Relaxed structures from a DFT study of a vacancy of W in free-standing monolayer WSSe (Janus 2H)

They can include metastable forms and reference structures, such as a clean host or a free molecule. Learned potentials proposed many of the starting structures, and made any amorphous part.

A slab (S36Se36W35, charge -1, net moment 5 μB), relaxed in HSE06:
107
Lattice="19.3317 0 0 -9.6658 16.7417 0 0 0 19" pbc="T T F"
Se 3.2 1.847 7.937
Se 16.131 1.847 7.937
Se 6.435 1.861 7.895
Se 9.666 1.864 7.885
Se 12.897 1.861 7.896
Se 4.829 4.642 7.895
Se 8.054 4.65 7.89
Se 11.278 4.65 7.89
Se 14.502 4.642 7.896
Se -1.603 4.65 7.885
Se 1.603 4.65 7.885
Se -3.224 7.439 7.878
Se 0 7.442 7.876
Se 3.224 7.439 7.878
Se 6.447 7.439 7.885
Se 9.666 7.442 7.89
Se 12.885 7.439 7.886
Se -4.835 10.23 7.878
Se -1.611 10.231 7.869
Se 1.612 10.231 7.869
Se 4.835 10.231 7.878
Se 8.06 10.238 7.896
Se 11.271 10.239 7.896
Se -6.439 13.027 7.886
Se -3.22 13.02 7.877
Se 0 13.022 7.869
Se 3.22 13.02 7.877
Se 6.44 13.028 7.886
Se 9.666 13.047 7.937
Se -4.836 15.804 7.885
Se -1.611 15.814 7.878
Se 1.612 15.814 7.878
Se 4.837 15.805 7.886
Se -0.001 1.805 7.99
Se -8.102 15.839 7.99
Se 8.102 15.84 7.99
W -1.614 2.844 9.622
W 1.614 2.844 9.622
W 4.832 2.789 9.598
W 8.055 2.788 9.581
W 11.277 2.788 9.582
W 14.5 2.79 9.598
W -3.22 5.591 9.581
W 0 5.596 9.581
W 3.22 5.591 9.581
W 6.442 5.581 9.581
W 9.666 5.581 9.581
W 12.89 5.582 9.582
W -4.831 8.372 9.573
W -1.611 8.377 9.567
W 1.611 8.377 9.567
W 4.831 8.372 9.573
W 8.053 8.372 9.582
W 11.279 8.372 9.582
W -6.433 11.158 9.582
W -3.216 11.157 9.567
W 0 11.161 9.561
W 3.216 11.157 9.567
W 6.433 11.158 9.581
W 9.666 11.163 9.598
W -8.009 13.922 9.622
W -4.819 13.943 9.581
W -1.605 13.948 9.567
W 1.605 13.948 9.567
W 4.819 13.943 9.581
W 8.01 13.922 9.623
W -6.395 16.717 9.622
W -3.214 16.734 9.581
W 0 16.739 9.573
W 3.214 16.734 9.581
W 6.396 16.717 9.623
S 0 1.86 11.056
S 3.215 1.856 11.127
S 6.451 1.854 11.111
S 9.666 1.855 11.104
S 12.88 1.854 11.112
S 16.116 1.856 11.128
S -1.609 4.699 11.131
S 1.609 4.699 11.13
S 4.831 4.66 11.111
S 8.054 4.65 11.106
S 11.277 4.65 11.106
S 14.5 4.66 11.112
S 6.44 7.443 11.104
S 9.666 7.441 11.106
S 12.892 7.443 11.104
S -3.219 7.453 11.1
S 0 7.461 11.098
S 3.219 7.453 11.1
S -4.82 10.227 11.1
S -1.606 10.234 11.093
S 1.606 10.234 11.092
S 4.82 10.227 11.1
S 8.046 10.228 11.112
S 11.286 10.228 11.112
S -6.4 12.998 11.131
S -3.204 13.011 11.098
S 0 13.015 11.093
S 3.204 13.011 11.098
S 6.401 12.998 11.131
S 9.666 13.03 11.128
S -8.054 15.812 11.055
S -4.791 15.786 11.131
S -1.601 15.803 11.1
S 1.601 15.803 11.1
S 4.791 15.786 11.131
S 8.054 15.811 11.059

A slab (S36Se36W35, charge -1, net moment 1 μB), relaxed in HSE06:
107
Lattice="19.3317 0 0 -9.6658 16.7417 0 0 0 19" pbc="T T F"
Se 0.002 2.03 7.764
Se -1.623 4.701 7.832
Se 1.626 4.698 7.834
Se -3.233 7.458 7.84
Se 0.002 7.472 7.824
Se 3.236 7.457 7.84
Se -1.615 10.244 7.839
Se 1.617 10.244 7.839
Se 0.001 13.026 7.846
Se 3.173 1.808 7.923
Se 16.163 1.807 7.919
Se 6.427 1.852 7.874
Se 9.667 1.861 7.863
Se 12.907 1.851 7.872
Se 4.831 4.629 7.865
Se 8.055 4.645 7.866
Se 11.279 4.645 7.865
Se 14.504 4.63 7.862
Se 6.455 7.439 7.866
Se 9.667 7.443 7.876
Se 12.879 7.44 7.865
Se -4.844 10.239 7.862
Se 4.846 10.238 7.862
Se 8.072 10.247 7.903
Se 11.263 10.248 7.903
Se -6.468 13.038 7.931
Se -3.229 13.023 7.864
Se 3.23 13.022 7.863
Se 6.469 13.036 7.928
Se -4.833 15.797 7.901
Se -1.611 15.811 7.86
Se 1.612 15.811 7.859
Se 4.831 15.795 7.896
Se 9.668 13.072 8.003
Se -8.136 15.861 8.078
Se 8.125 15.852 8.062
W -1.561 2.869 9.543
W 1.568 2.868 9.548
W -3.23 5.609 9.539
W 0.001 5.628 9.517
W 3.233 5.609 9.54
W -4.831 8.373 9.549
W -1.61 8.386 9.528
W 1.613 8.386 9.529
W 4.833 8.373 9.549
W -3.214 11.157 9.549
W 0.001 11.163 9.534
W 3.216 11.157 9.549
W -1.603 13.945 9.549
W 1.605 13.944 9.548
W 4.817 2.777 9.571
W 8.051 2.785 9.559
W 11.284 2.784 9.557
W 14.519 2.776 9.567
W 6.44 5.574 9.555
W 9.667 5.574 9.56
W 12.895 5.573 9.554
W 8.055 8.365 9.572
W 11.279 8.365 9.572
W -6.429 11.141 9.586
W 6.431 11.141 9.585
W 9.667 11.157 9.626
W -4.803 13.935 9.592
W 4.804 13.935 9.589
W 6.426 16.65 9.639
W -6.425 16.653 9.647
W -3.202 16.737 9.57
W 0.001 16.737 9.552
W 3.204 16.736 9.567
W -8.013 13.936 9.71
W 8.015 13.933 9.706
S 0.002 1.916 10.987
S 3.16 1.859 11.079
S 6.441 1.86 11.092
S 9.668 1.857 11.08
S 12.896 1.86 11.089
S 16.177 1.856 11.071
S 8.053 4.645 11.082
S 11.283 4.645 11.081
S 14.512 4.649 11.077
S -1.606 4.719 11.058
S 1.609 4.72 11.059
S 4.823 4.65 11.08
S 6.435 7.431 11.083
S 9.667 7.427 11.093
S 12.9 7.43 11.082
S -3.214 7.458 11.067
S 0.001 7.469 11.057
S 3.216 7.458 11.068
S -4.807 10.213 11.09
S -1.6 10.23 11.066
S 1.603 10.23 11.066
S 4.809 10.213 11.089
S 8.04 10.207 11.119
S 11.294 10.206 11.12
S -6.367 12.961 11.147
S -3.185 13 11.093
S 0.001 13.011 11.072
S 3.188 13 11.092
S 6.369 12.961 11.144
S -4.755 15.783 11.131
S -1.591 15.801 11.083
S 1.594 15.801 11.082
S 4.759 15.783 11.126
S 9.666 13 11.195
S -7.903 15.72 11.236
S 7.909 15.722 11.225

A slab (S36Se36W35, charge -2), relaxed in r2SCAN+rVV10:
107
Lattice="19.4011 0 0 -9.7005 16.8018 0 0 0 19" pbc="T T F"
Se 6.439 1.861 7.814
Se 9.699 1.868 7.817
Se 12.948 1.862 7.841
Se 0.003 1.954 7.823
Se 4.831 4.645 7.815
Se 14.552 4.646 7.835
Se -1.625 4.668 7.834
Se 1.615 4.724 7.796
Se 8.075 4.661 7.817
Se 11.315 4.661 7.823
Se -3.239 7.468 7.802
Se -0.004 7.489 7.793
Se 3.241 7.487 7.8
Se 6.467 7.465 7.816
Se 9.695 7.467 7.822
Se 12.926 7.462 7.818
Se -4.852 10.261 7.801
Se -1.611 10.27 7.792
Se 1.628 10.281 7.796
Se 4.861 10.283 7.814
Se 8.086 10.281 7.838
Se 11.3 10.278 7.832
Se -6.467 13.057 7.828
Se -3.216 13.053 7.792
Se 0.018 13.071 7.796
Se 3.257 13.081 7.822
Se -7.997 15.818 7.802
Se -4.801 15.839 7.793
Se -1.596 15.865 7.8
Se 1.636 15.87 7.815
Se 3.141 1.814 7.873
Se 16.198 1.833 7.897
Se 6.496 13.099 7.879
Se 9.684 13.108 7.889
Se 4.893 15.879 7.881
Se 8.259 15.969 8.09
W 4.816 2.78 9.512
W 8.068 2.791 9.509
W 11.312 2.797 9.522
W 1.511 2.906 9.526
W -3.243 5.627 9.517
W 0.005 5.65 9.504
W 3.236 5.63 9.504
W 6.451 5.591 9.509
W 9.693 5.596 9.515
W 12.931 5.599 9.519
W -4.848 8.402 9.505
W -1.618 8.415 9.495
W 1.615 8.42 9.494
W 4.848 8.411 9.506
W 8.079 8.398 9.521
W 11.314 8.399 9.518
W -6.448 11.179 9.515
W -3.222 11.192 9.494
W 0.005 11.204 9.492
W 3.232 11.205 9.508
W 6.457 11.19 9.536
W 9.693 11.205 9.55
W -4.806 13.981 9.5
W -1.601 13.99 9.493
W 1.619 13.997 9.509
W -6.43 16.657 9.521
W -3.206 16.789 9.503
W 0.008 16.795 9.507
W 3.219 16.798 9.538
W -1.636 2.84 9.575
W 14.551 2.792 9.554
W -8.06 13.964 9.561
W 4.837 13.993 9.557
W 8.064 14.026 9.637
W 6.479 16.771 9.641
S 3.14 1.813 10.987
S 6.444 1.856 11.035
S 9.686 1.86 11.039
S -0.001 1.972 11.031
S -1.622 4.739 11.049
S 4.83 4.651 11.035
S 8.07 4.659 11.037
S 11.309 4.667 11.047
S -3.231 7.49 11.039
S -0.002 7.507 11.033
S 3.23 7.491 11.031
S 6.455 7.458 11.039
S 9.696 7.461 11.046
S 12.936 7.469 11.041
S -4.83 10.259 11.038
S -1.608 10.273 11.025
S 1.612 10.274 11.031
S 4.834 10.26 11.048
S -6.412 13.031 11.043
S -3.202 13.047 11.031
S 0.003 13.06 11.031
S -8.006 15.823 11.01
S -4.776 15.825 11.048
S -1.599 15.853 11.03
S 1.601 15.857 11.049
S 12.916 1.866 11.067
S 16.174 1.887 11.111
S 14.547 4.681 11.055
S 1.618 4.755 11.052
S 8.075 10.254 11.065
S 11.327 10.259 11.053
S 6.423 13.023 11.099
S 3.209 13.053 11.057
S 9.725 13.065 11.104
S 4.789 15.851 11.1
S 7.961 15.796 11.208

A slab (S36Se36W35, charge -2, net moment 2 μB), relaxed in r2SCAN+rVV10:
107
Lattice="19.4011 0 0 -9.7005 16.8018 0 0 0 19" pbc="T T F"
Se 6.449 1.868 7.891
Se 9.702 1.872 7.88
Se 12.955 1.867 7.894
Se 14.561 4.649 7.893
Se -1.616 4.68 7.895
Se 1.618 4.681 7.894
Se 4.842 4.651 7.892
Se 8.082 4.666 7.884
Se 11.322 4.665 7.885
Se -3.236 7.469 7.866
Se 0.001 7.474 7.863
Se 3.237 7.47 7.866
Se 6.472 7.465 7.879
Se 9.701 7.471 7.884
Se 12.93 7.464 7.879
Se -4.848 10.263 7.865
Se -1.615 10.268 7.854
Se 1.617 10.268 7.854
Se 4.85 10.264 7.866
Se 8.094 10.285 7.892
Se 11.307 10.285 7.891
Se -6.454 13.06 7.891
Se -3.226 13.064 7.861
Se 0.001 13.067 7.854
Se 3.227 13.064 7.864
Se 6.454 13.06 7.894
Se -8.054 15.855 7.942
Se -4.835 15.862 7.891
Se -1.611 15.87 7.866
Se 1.614 15.87 7.867
Se 4.837 15.861 7.895
Se 3.182 1.838 7.951
Se 16.224 1.835 7.958
Se 0.003 1.892 7.954
Se 9.7 13.132 7.954
Se 8.065 15.858 7.96
W 4.839 2.793 9.601
W 8.082 2.798 9.58
W 11.322 2.797 9.581
W 14.565 2.793 9.604
W -1.573 2.864 9.639
W 1.579 2.864 9.636
W -3.239 5.628 9.581
W 0.001 5.641 9.581
W 3.241 5.628 9.581
W 6.464 5.6 9.579
W 9.702 5.601 9.579
W 12.939 5.599 9.58
W -4.845 8.404 9.567
W -1.615 8.413 9.559
W 1.616 8.413 9.559
W 4.846 8.403 9.568
W 8.084 8.406 9.579
W 11.319 8.406 9.579
W -6.446 11.182 9.579
W -3.222 11.196 9.558
W 0 11.201 9.551
W 3.222 11.195 9.559
W 6.447 11.182 9.581
W 9.701 11.217 9.601
W -8.006 14.007 9.633
W -4.815 13.982 9.577
W -1.606 13.994 9.558
W 1.607 13.994 9.56
W 4.815 13.981 9.581
W 8.006 14.005 9.637
W -6.43 16.736 9.632
W 6.43 16.733 9.639
W -3.206 16.794 9.58
W 0 16.796 9.568
W 3.207 16.793 9.582
S 3.204 1.848 11.125
S 16.2 1.848 11.128
S 6.471 1.861 11.114
S 9.701 1.861 11.103
S 12.931 1.861 11.117
S 0.002 1.99 11.145
S -1.624 4.748 11.128
S 1.626 4.747 11.128
S 4.848 4.673 11.115
S 8.084 4.667 11.107
S 11.319 4.667 11.107
S 14.555 4.673 11.116
S -3.23 7.492 11.101
S 0.001 7.505 11.101
S 3.231 7.492 11.101
S 6.463 7.471 11.103
S 9.702 7.469 11.106
S 12.94 7.471 11.102
S -4.827 10.259 11.1
S -1.608 10.273 11.089
S 1.609 10.272 11.09
S 4.828 10.258 11.101
S 8.079 10.269 11.115
S 11.325 10.269 11.114
S -6.401 13.022 11.124
S -3.201 13.05 11.099
S 3.2 13.048 11.102
S 6.4 13.019 11.129
S 0 13.058 11.089
S 9.703 13.107 11.124
S -7.981 15.81 11.134
S -4.777 15.836 11.125
S 4.775 15.834 11.13
S 7.976 15.806 11.146
S -1.597 15.853 11.101
S 1.597 15.853 11.102

A slab (S36Se36W35, charge -2, net moment 4 μB), relaxed in r2SCAN+rVV10:
107
Lattice="19.4011 0 0 -9.7005 16.8018 0 0 0 19" pbc="T T F"
Se 3.182 1.849 7.94
Se 16.227 1.842 7.941
Se 0.008 1.908 7.915
Se 6.445 1.865 7.89
Se 9.701 1.867 7.878
Se 12.959 1.863 7.888
Se -1.611 4.682 7.895
Se 1.615 4.687 7.895
Se 4.839 4.654 7.894
Se 8.08 4.661 7.886
Se 11.323 4.66 7.885
Se 14.566 4.651 7.892
Se -3.234 7.473 7.874
Se 0 7.48 7.872
Se 3.234 7.474 7.875
Se 6.468 7.46 7.884
Se 9.701 7.462 7.887
Se 12.934 7.46 7.882
Se -4.854 10.267 7.873
Se -1.619 10.273 7.863
Se 1.616 10.273 7.864
Se 4.852 10.265 7.874
Se 8.088 10.266 7.893
Se 11.312 10.267 7.892
Se -6.469 13.068 7.878
Se -3.238 13.07 7.869
Se -0.002 13.072 7.861
Se 3.234 13.068 7.869
Se 6.463 13.061 7.88
Se 9.698 13.078 7.928
Se -4.878 15.862 7.88
Se -1.625 15.871 7.869
Se 1.623 15.87 7.869
Se 4.876 15.86 7.883
Se -8.174 15.88 7.983
Se 8.155 15.859 7.963
W 4.836 2.793 9.598
W 8.08 2.791 9.578
W 11.324 2.79 9.577
W 14.57 2.79 9.596
W -1.581 2.858 9.628
W 1.588 2.863 9.627
W -3.234 5.626 9.584
W 0.001 5.64 9.586
W 3.236 5.629 9.586
W 6.462 5.595 9.583
W 9.702 5.592 9.58
W 12.942 5.594 9.581
W -4.848 8.404 9.573
W -1.617 8.418 9.568
W 1.616 8.418 9.569
W 4.847 8.404 9.575
W 8.081 8.394 9.583
W 11.321 8.394 9.582
W -6.457 11.194 9.581
W -3.23 11.202 9.565
W -0.002 11.208 9.56
W 3.227 11.2 9.566
W 6.454 11.189 9.583
W 9.7 11.191 9.599
W -8.039 13.966 9.619
W -4.843 13.991 9.579
W -1.614 14 9.562
W 1.611 13.999 9.562
W 4.838 13.987 9.578
W 8.034 13.965 9.618
W -6.451 16.762 9.625
W -3.237 16.791 9.576
W 0 16.796 9.567
W 3.234 16.789 9.575
W 6.456 16.755 9.625
S 3.202 1.858 11.125
S 6.465 1.855 11.111
S 9.702 1.856 11.102
S 12.939 1.854 11.109
S 16.204 1.852 11.123
S 0.004 1.97 11.139
S -1.62 4.735 11.13
S 1.622 4.737 11.131
S 4.845 4.669 11.116
S 8.083 4.658 11.107
S 11.322 4.657 11.106
S 14.559 4.666 11.114
S -3.231 7.491 11.106
S -0.001 7.506 11.108
S 3.231 7.492 11.108
S 6.461 7.464 11.108
S 9.702 7.458 11.109
S 12.941 7.463 11.107
S -4.838 10.265 11.104
S -1.613 10.28 11.096
S 1.61 10.28 11.097
S 4.835 10.264 11.105
S 8.075 10.256 11.117
S 11.327 10.257 11.116
S -6.427 13.041 11.134
S 6.422 13.035 11.132
S -3.219 13.061 11.099
S -0.002 13.068 11.093
S 3.215 13.06 11.1
S 9.698 13.067 11.125
S -4.822 15.841 11.13
S 4.819 15.839 11.127
S 8.083 15.835 11.086
S -8.101 15.851 11.073
S -1.612 15.861 11.097
S 1.61 15.86 11.097

A slab (S36Se36W35, charge -2, net moment 2 μB), relaxed in HSE06:
107
Lattice="19.3317 0 0 -9.6658 16.7417 0 0 0 19" pbc="T T F"
Se 6.425 1.861 7.891
Se 9.667 1.866 7.879
Se 12.91 1.86 7.896
Se 4.824 4.634 7.891
Se 8.053 4.649 7.882
Se 11.281 4.648 7.884
Se 14.51 4.63 7.896
Se -1.611 4.668 7.898
Se 1.612 4.67 7.895
Se -3.225 7.443 7.868
Se 0 7.45 7.864
Se 3.225 7.444 7.867
Se 6.449 7.438 7.879
Se 9.666 7.444 7.883
Se 12.884 7.437 7.879
Se -4.832 10.226 7.866
Se -1.61 10.231 7.855
Se 1.61 10.231 7.855
Se 4.831 10.226 7.867
Se 8.065 10.248 7.892
Se 11.266 10.248 7.891
Se -6.429 13.011 7.89
Se -3.214 13.016 7.861
Se 0 13.02 7.855
Se 3.214 13.016 7.865
Se 6.427 13.011 7.896
Se -8.016 15.789 7.94
Se -4.816 15.803 7.89
Se -1.606 15.813 7.865
Se 1.607 15.813 7.868
Se 4.817 15.803 7.898
Se 3.166 1.831 7.955
Se 16.17 1.825 7.966
Se 0.001 1.897 7.964
Se 9.663 13.085 7.956
Se 8.021 15.791 7.963
W -0.001 11.161 9.548
W 4.822 2.784 9.596
W 8.052 2.788 9.573
W 11.281 2.788 9.576
W 14.512 2.782 9.603
W -1.567 2.864 9.64
W 1.574 2.865 9.635
W -3.229 5.609 9.58
W 0.001 5.625 9.579
W 3.23 5.61 9.577
W 6.441 5.579 9.573
W 9.666 5.58 9.572
W 12.892 5.579 9.576
W -4.829 8.374 9.564
W -1.61 8.385 9.556
W 1.61 8.384 9.556
W 4.829 8.373 9.563
W 8.055 8.374 9.574
W 11.278 8.374 9.574
W -6.423 11.141 9.575
W 6.422 11.139 9.578
W -3.211 11.156 9.554
W 3.209 11.155 9.556
W 9.666 11.175 9.598
W -4.796 13.93 9.573
W -1.601 13.944 9.554
W 1.599 13.944 9.556
W 4.794 13.928 9.579
W 7.971 13.946 9.636
W -7.974 13.95 9.627
W -6.401 16.673 9.627
W -3.194 16.734 9.574
W -0.001 16.737 9.563
W 3.193 16.734 9.58
W 6.4 16.666 9.641
S 3.193 1.84 11.115
S 16.144 1.84 11.123
S 6.448 1.855 11.105
S 9.665 1.855 11.094
S 12.883 1.855 11.11
S 0.002 2.003 11.145
S -1.619 4.741 11.126
S 1.621 4.739 11.124
S 4.831 4.657 11.106
S 8.055 4.65 11.097
S 11.277 4.65 11.098
S 14.501 4.657 11.11
S 6.44 7.443 11.093
S 9.666 7.441 11.097
S 12.892 7.444 11.094
S -3.22 7.468 11.095
S 0 7.482 11.095
S 3.22 7.466 11.094
S -4.811 10.222 11.093
S -1.604 10.237 11.082
S 1.602 10.236 11.083
S 4.809 10.219 11.094
S 8.049 10.229 11.107
S 11.284 10.23 11.106
S -6.376 12.973 11.118
S -3.19 13.003 11.092
S -0.002 13.012 11.082
S 3.186 13 11.096
S 6.371 12.968 11.125
S 9.669 13.058 11.116
S -7.943 15.748 11.125
S 7.933 15.739 11.145
S -4.757 15.777 11.117
S -1.592 15.797 11.092
S 1.588 15.796 11.095
S 4.75 15.773 11.127

A slab (S36Se36W35, charge -2), relaxed in HSE06:
107
Lattice="19.3317 0 0 -9.6658 16.7417 0 0 0 19" pbc="T T F"
Se 6.414 1.854 7.818
Se 9.663 1.861 7.818
Se 12.9 1.855 7.842
Se 0.003 1.954 7.827
Se 4.813 4.628 7.818
Se 8.045 4.645 7.819
Se 11.274 4.645 7.823
Se 14.499 4.629 7.837
Se -1.62 4.651 7.837
Se 1.609 4.709 7.8
Se -3.229 7.441 7.803
Se 6.443 7.437 7.818
Se 9.659 7.44 7.823
Se 12.879 7.435 7.818
Se -0.005 7.462 7.795
Se 3.229 7.459 7.803
Se -4.835 10.224 7.802
Se -1.606 10.233 7.793
Se 1.621 10.244 7.798
Se 4.843 10.245 7.816
Se 8.056 10.242 7.839
Se 11.259 10.241 7.834
Se -6.445 13.01 7.831
Se -3.205 13.005 7.793
Se 0.017 13.024 7.797
Se 3.245 13.034 7.824
Se -7.962 15.759 7.806
Se -4.782 15.781 7.796
Se -1.591 15.808 7.802
Se 1.63 15.813 7.816
Se 3.127 1.807 7.882
Se 16.138 1.825 7.896
Se 6.471 13.051 7.881
Se 9.648 13.061 7.889
Se 4.873 15.822 7.882
Se 8.235 15.916 8.111
W 4.799 2.771 9.513
W 8.039 2.781 9.506
W 11.271 2.787 9.518
W 1.507 2.902 9.529
W -3.232 5.607 9.514
W 0.004 5.631 9.502
W 3.225 5.611 9.503
W 6.428 5.571 9.507
W 9.658 5.576 9.511
W 12.883 5.578 9.515
W -4.831 8.372 9.501
W -1.614 8.385 9.492
W 1.609 8.39 9.491
W 4.831 8.38 9.504
W 8.05 8.366 9.517
W 11.273 8.367 9.514
W -6.426 11.139 9.512
W 6.433 11.149 9.533
W -3.211 11.152 9.491
W 0.005 11.164 9.489
W 3.219 11.164 9.505
W 9.657 11.164 9.546
W -4.788 13.929 9.498
W -1.596 13.94 9.49
W 1.613 13.947 9.506
W -6.4 16.595 9.524
W -3.194 16.729 9.501
W 0.007 16.735 9.504
W 3.206 16.739 9.535
W 14.496 2.781 9.55
W 17.696 2.83 9.57
W 4.818 13.943 9.555
W 11.298 13.909 9.557
W 8.033 13.972 9.634
W 6.451 16.711 9.638
S 3.13 1.805 10.985
S 6.422 1.849 11.03
S 9.652 1.853 11.033
S 0.001 1.976 11.028
S 4.814 4.636 11.031
S 8.041 4.642 11.031
S -1.618 4.722 11.043
S 1.611 4.744 11.049
S 11.268 4.65 11.04
S 14.494 4.664 11.048
S 6.432 7.432 11.032
S 9.661 7.433 11.039
S 12.889 7.442 11.034
S -3.221 7.464 11.032
S -0.003 7.481 11.027
S 3.218 7.466 11.025
S -4.813 10.222 11.031
S -1.603 10.236 11.019
S 1.605 10.237 11.024
S 4.815 10.223 11.042
S 11.286 10.221 11.045
S -6.389 12.983 11.037
S -3.19 12.999 11.025
S 0.002 13.013 11.024
S -7.965 15.762 11.01
S -4.754 15.764 11.045
S -1.592 15.795 11.024
S 1.595 15.8 11.043
S 12.868 1.859 11.06
S 16.114 1.883 11.104
S 8.045 10.215 11.058
S 3.197 13.006 11.051
S 6.398 12.974 11.093
S 9.69 13.015 11.098
S 4.769 15.793 11.095
S 7.921 15.732 11.207

A slab (S36Se36W35, charge -2, net moment 4 μB), relaxed in HSE06:
107
Lattice="19.3317 0 0 -9.6658 16.7417 0 0 0 19" pbc="T T F"
Se 3.171 1.845 7.945
Se 16.172 1.835 7.946
Se 0.012 1.905 7.925
Se 6.422 1.859 7.893
Se 9.667 1.861 7.88
Se 12.913 1.856 7.89
Se 4.822 4.638 7.898
Se 8.051 4.644 7.889
Se 11.283 4.643 7.887
Se 14.514 4.635 7.895
Se -1.603 4.666 7.898
Se 1.611 4.673 7.899
Se -3.223 7.447 7.876
Se 3.224 7.447 7.878
Se 6.445 7.433 7.887
Se 9.667 7.434 7.89
Se 12.888 7.433 7.885
Se 0 7.454 7.875
Se -4.837 10.23 7.876
Se -1.613 10.237 7.866
Se 1.611 10.236 7.866
Se 4.834 10.227 7.876
Se 8.06 10.228 7.896
Se 11.272 10.23 7.896
Se -6.445 13.021 7.881
Se -3.227 13.023 7.872
Se -0.002 13.025 7.862
Se 3.222 13.02 7.87
Se 6.44 13.012 7.884
Se 9.663 13.03 7.934
Se -4.861 15.805 7.883
Se -1.619 15.815 7.872
Se 1.617 15.813 7.87
Se 4.86 15.802 7.886
Se -8.152 15.824 7.996
Se 8.126 15.796 7.965
W 4.821 2.784 9.597
W 8.052 2.781 9.577
W 11.284 2.78 9.575
W 14.517 2.78 9.594
W -1.577 2.851 9.628
W 1.587 2.858 9.627
W -3.222 5.607 9.582
W 0.002 5.622 9.585
W 3.226 5.61 9.586
W 6.441 5.575 9.582
W 9.668 5.571 9.579
W 12.895 5.573 9.579
W -4.83 8.374 9.571
W -1.611 8.388 9.566
W 1.61 8.388 9.567
W 4.83 8.374 9.573
W 8.053 8.363 9.582
W 11.281 8.363 9.581
W 6.43 11.146 9.581
W 9.665 11.149 9.598
W -6.434 11.153 9.58
W -3.218 11.161 9.563
W -0.002 11.168 9.557
W 3.215 11.16 9.563
W -8.008 13.911 9.619
W -4.825 13.941 9.577
W -1.609 13.95 9.56
W 1.605 13.949 9.559
W 4.82 13.936 9.576
W 8.003 13.912 9.618
W -6.424 16.703 9.625
W -3.225 16.731 9.574
W 0 16.736 9.564
W 3.222 16.729 9.572
W 6.433 16.693 9.625
S 6.444 1.847 11.106
S 9.668 1.849 11.095
S 12.893 1.846 11.103
S 16.146 1.845 11.118
S 3.192 1.853 11.12
S 0.006 1.973 11.138
S 8.055 4.641 11.103
S 11.282 4.64 11.101
S -1.614 4.721 11.126
S 1.617 4.725 11.128
S 4.829 4.653 11.112
S 14.507 4.65 11.108
S 6.438 7.437 11.103
S 9.668 7.431 11.104
S 12.896 7.435 11.101
S -3.219 7.465 11.101
S -0.001 7.481 11.103
S 3.219 7.467 11.104
S -4.82 10.228 11.098
S -1.607 10.244 11.09
S 1.604 10.244 11.091
S 4.816 10.226 11.1
S 8.045 10.218 11.112
S 11.287 10.219 11.111
S -6.401 12.993 11.131
S -3.207 13.015 11.093
S -0.002 13.022 11.086
S 3.202 13.013 11.093
S 6.396 12.986 11.127
S 9.662 13.019 11.12
S -8.075 15.795 11.063
S -4.803 15.783 11.126
S -1.606 15.804 11.091
S 1.605 15.803 11.09
S 4.8 15.781 11.12
S 8.046 15.771 11.088

A slab (S36Se36W35, charge -2), relaxed in HSE06:
107
Lattice="19.3317 0 0 -9.6658 16.7417 0 0 0 19" pbc="T T F"
Se 9.667 1.87 7.841
Se 8.053 4.655 7.844
Se 11.28 4.654 7.846
Se -3.217 7.428 7.835
Se 0 7.424 7.839
Se 3.218 7.43 7.834
Se 6.448 7.443 7.84
Se 12.884 7.442 7.84
Se 9.666 7.451 7.842
Se -4.822 10.218 7.825
Se -1.606 10.219 7.818
Se 1.606 10.219 7.819
Se 4.823 10.219 7.826
Se 8.065 10.259 7.845
Se 11.266 10.259 7.844
Se -6.4 12.997 7.827
Se -3.202 13.014 7.817
Se 0.001 13.016 7.816
Se 3.203 13.015 7.821
Se 6.4 12.999 7.833
Se -7.968 15.765 7.844
Se -4.814 15.812 7.849
Se -1.604 15.815 7.825
Se 1.606 15.816 7.828
Se 16.153 1.848 7.919
Se 3.18 1.852 7.909
Se 6.43 1.867 7.854
Se 12.904 1.867 7.858
Se -1.603 4.624 7.888
Se 1.602 4.626 7.886
Se 4.825 4.642 7.857
Se 14.507 4.64 7.861
Se 9.663 13.124 7.911
Se 4.82 15.813 7.858
Se 7.984 15.773 7.875
Se 0 1.731 8.05
W 8.055 2.794 9.536
W 11.277 2.794 9.538
W -3.227 5.598 9.55
W 3.227 5.598 9.548
W 6.444 5.586 9.537
W 9.666 5.588 9.534
W 12.888 5.586 9.539
W -4.825 8.369 9.525
W -1.608 8.374 9.524
W 1.608 8.374 9.523
W 4.825 8.369 9.525
W 8.055 8.387 9.531
W 11.277 8.387 9.531
W -6.42 11.142 9.527
W 6.419 11.142 9.53
W -3.205 11.153 9.513
W 0 11.156 9.511
W 3.205 11.153 9.515
W 9.666 11.196 9.542
W -4.79 13.925 9.523
W -1.598 13.945 9.514
W 1.597 13.945 9.516
W 4.79 13.924 9.53
W -3.191 16.736 9.535
W 0 16.739 9.525
W 3.191 16.735 9.539
W -1.582 2.815 9.638
W 1.584 2.814 9.632
W 4.828 2.793 9.563
W 14.504 2.793 9.569
W 0 5.602 9.563
W -7.919 13.982 9.557
W 7.918 13.981 9.566
W -6.39 16.724 9.576
W 6.389 16.723 9.593
S -4.809 10.221 11.048
S -1.603 10.232 11.045
S 1.602 10.231 11.046
S 4.809 10.22 11.05
S -3.187 13.003 11.049
S -0.001 13.01 11.042
S 9.668 13.116 11.025
S -7.96 15.757 11.043
S 3.227 1.845 11.103
S 16.105 1.849 11.113
S 6.456 1.856 11.067
S 9.665 1.858 11.056
S 12.874 1.857 11.071
S -1.623 4.717 11.104
S 1.625 4.715 11.102
S 4.838 4.664 11.074
S 8.058 4.657 11.06
S 11.274 4.657 11.062
S 14.493 4.666 11.078
S -3.219 7.46 11.061
S 0 7.47 11.066
S 3.219 7.459 11.06
S 6.444 7.453 11.054
S 9.666 7.454 11.055
S 12.888 7.454 11.055
S 8.056 10.249 11.058
S 11.277 10.25 11.057
S -6.365 12.975 11.069
S 3.184 13.002 11.052
S 6.362 12.972 11.076
S 7.944 15.749 11.071
S -4.765 15.781 11.065
S -1.592 15.798 11.054
S 1.589 15.797 11.056
S 4.759 15.779 11.075
S 0.001 2 11.184
